Relaxed crystal structures

Ti48AlC8O16 (P31m), no spin, relaxed in r2SCAN:
{"group": "P31m", "cell": {"a": 10.467, "c": 9.562}, "sites": [["Al", "1a", 0, 0, 0.9021], ["C", "1a", 0, 0, 0.2408], ["C", "1a", 0, 0, 0.5154], ["C", "3c", 0.491, 0, 0.0016], ["C", "3c", 0.4996, 0, 0.4991], ["O", "2b", "1/3", "2/3", 0.25], ["O", "2b", "1/3", "2/3", 0.7462], ["O", "6d", 0.1657, 0.3308, 0.251], ["O", "6d", 0.1704, 0.3427, 0.7493], ["Ti", "3c", 0.1674, 0, 0.1259], ["Ti", "3c", 0.657, 0, 0.1271], ["Ti", "6d", 0.1708, 0.4983, 0.1228], ["Ti", "3c", 0.8371, 0, 0.3779], ["Ti", "3c", 0.3354, 0, 0.3777], ["Ti", "6d", 0.8329, 0.4998, 0.3761], ["Ti", "3c", 0.1631, 0, 0.6372], ["Ti", "3c", 0.6618, 0, 0.6235], ["Ti", "6d", 0.1683, 0.4995, 0.6199], ["Ti", "3c", 0.7811, 0, 0.8786], ["Ti", "3c", 0.3302, 0, 0.878], ["Ti", "6d", 0.8339, 0.4903, 0.878]]}

Ti16H (P-3m1), no spin, relaxed in r2SCAN:
{"group": "P-3m1", "cell": {"a": 5.88, "c": 9.296}, "sites": [["H", "1a", 0, 0, 0], ["Ti", "6i", 0.171, 0.829, 0.1246], ["Ti", "6i", 0.1657, 0.8343, 0.6249], ["Ti", "2d", "1/3", "2/3", 0.8714], ["Ti", "2d", "1/3", "2/3", 0.3756]]}

Ti6CO2 (P-31m), relaxed in PBEsol:
{"group": "P-31m", "cell": {"a": 5.143, "c": 4.752}, "sites": [["Ti", "6k", 0.3343, 0, 0.247], ["C", "1a", 0, 0, 0], ["O", "2d", "1/3", "2/3", 0.5]]}
